Relaxed structures from a DFT study of atomic Si adsorbed on Rh(111)

They can include metastable forms and reference structures, such as a clean host or a free molecule. Learned potentials proposed many of the starting structures, and made any amorphous part.

A slab (Rh64Si), relaxed in rev-vdW-DF2 with the first 32 atoms held:
65
Lattice="10.7803 0 0 -5.3901 9.336 0 0 0 22.5" pbc="T T F"
Rh 0 1.556 6
Rh 2.695 1.556 6
Rh 5.39 1.556 6
Rh 8.085 1.556 6
Rh -1.347 3.89 6
Rh 1.347 3.89 6
Rh 4.043 3.89 6
Rh 6.738 3.89 6
Rh -2.695 6.224 6
Rh 0 6.224 6
Rh 2.695 6.224 6
Rh 5.39 6.224 6
Rh -4.043 8.558 6
Rh -1.348 8.558 6
Rh 1.348 8.558 6
Rh 4.043 8.558 6
Rh 1.347 0.778 8.2
Rh 4.043 0.778 8.2
Rh 6.738 0.778 8.2
Rh 9.433 0.778 8.2
Rh 0 3.112 8.2
Rh 2.695 3.112 8.2
Rh 5.39 3.112 8.2
Rh 8.085 3.112 8.2
Rh -1.347 5.446 8.2
Rh 1.347 5.446 8.2
Rh 4.043 5.446 8.2
Rh 6.738 5.446 8.2
Rh -2.695 7.78 8.2
Rh 0 7.78 8.2
Rh 2.695 7.78 8.2
Rh 5.39 7.78 8.2
Rh 2.694 0.001 10.367
Rh 10.77 0.001 10.366
Rh 1.341 2.341 10.366
Rh 4.037 2.337 10.367
Rh 6.732 2.335 10.364
Rh 9.426 2.338 10.365
Rh 0.006 4.676 10.371
Rh 2.681 4.676 10.367
Rh 5.382 4.672 10.365
Rh 8.081 4.672 10.364
Rh -1.343 7.01 10.367
Rh 1.342 7.005 10.376
Rh 4.028 7.01 10.367
Rh 6.732 7.005 10.367
Rh -0.005 9.328 10.367
Rh 2.691 9.327 10.371
Rh -0.006 1.56 12.529
Rh 2.686 1.564 12.531
Rh 5.378 1.573 12.533
Rh 8.081 1.571 12.534
Rh -1.363 3.886 12.534
Rh 1.339 3.875 12.536
Rh 4.038 3.882 12.534
Rh 6.73 3.894 12.528
Rh -2.716 6.226 12.533
Rh 5.395 6.232 12.534
Rh -4.055 8.562 12.53
Rh -1.38 8.576 12.533
Rh 4.051 8.573 12.536
Rh -0.084 6.187 12.592
Rh 2.767 6.182 12.59
Rh 1.337 8.65 12.592
Si 1.344 7.004 14.21

A slab (Rh64Si), relaxed in rev-vdW-DF2 with the first 32 atoms held:
65
Lattice="10.7803 0 0 -5.3901 9.336 0 0 0 22.5" pbc="T T F"
Rh 0 1.556 6
Rh 2.695 1.556 6
Rh 5.39 1.556 6
Rh 8.085 1.556 6
Rh -1.347 3.89 6
Rh 1.347 3.89 6
Rh 4.043 3.89 6
Rh 6.738 3.89 6
Rh -2.695 6.224 6
Rh 0 6.224 6
Rh 2.695 6.224 6
Rh 5.39 6.224 6
Rh -4.043 8.558 6
Rh -1.348 8.558 6
Rh 1.348 8.558 6
Rh 4.043 8.558 6
Rh 1.347 0.778 8.2
Rh 4.043 0.778 8.2
Rh 6.738 0.778 8.2
Rh 9.433 0.778 8.2
Rh 0 3.112 8.2
Rh 2.695 3.112 8.2
Rh 5.39 3.112 8.2
Rh 8.085 3.112 8.2
Rh -1.347 5.446 8.2
Rh 1.347 5.446 8.2
Rh 4.043 5.446 8.2
Rh 6.738 5.446 8.2
Rh -2.695 7.78 8.2
Rh 0 7.78 8.2
Rh 2.695 7.78 8.2
Rh 5.39 7.78 8.2
Rh 9.426 2.331 10.349
Rh 1.347 7.009 10.349
Rh 6.725 7.009 10.348
Rh 8.08 0.003 10.367
Rh 10.774 0.002 10.369
Rh 1.337 2.341 10.367
Rh 4.035 2.338 10.363
Rh 6.735 2.342 10.368
Rh -2.693 4.676 10.381
Rh -0.013 4.675 10.38
Rh 2.683 4.674 10.367
Rh 5.391 4.672 10.367
Rh -1.353 6.996 10.381
Rh 4.037 7.006 10.369
Rh -2.698 9.333 10.367
Rh -0.008 9.334 10.368
Rh -0.011 1.562 12.529
Rh 2.686 1.56 12.528
Rh 5.383 1.56 12.529
Rh 8.078 1.562 12.528
Rh 1.361 3.882 12.539
Rh 4.035 3.897 12.528
Rh 6.706 3.884 12.54
Rh 2.685 6.231 12.529
Rh 5.381 6.228 12.528
Rh -4.051 8.564 12.528
Rh -1.358 8.589 12.54
Rh 1.339 8.562 12.528
Rh 4.033 8.564 12.533
Rh -1.352 3.861 12.611
Rh -2.738 6.249 12.613
Rh 0.023 6.242 12.611
Si -1.367 5.457 14.303
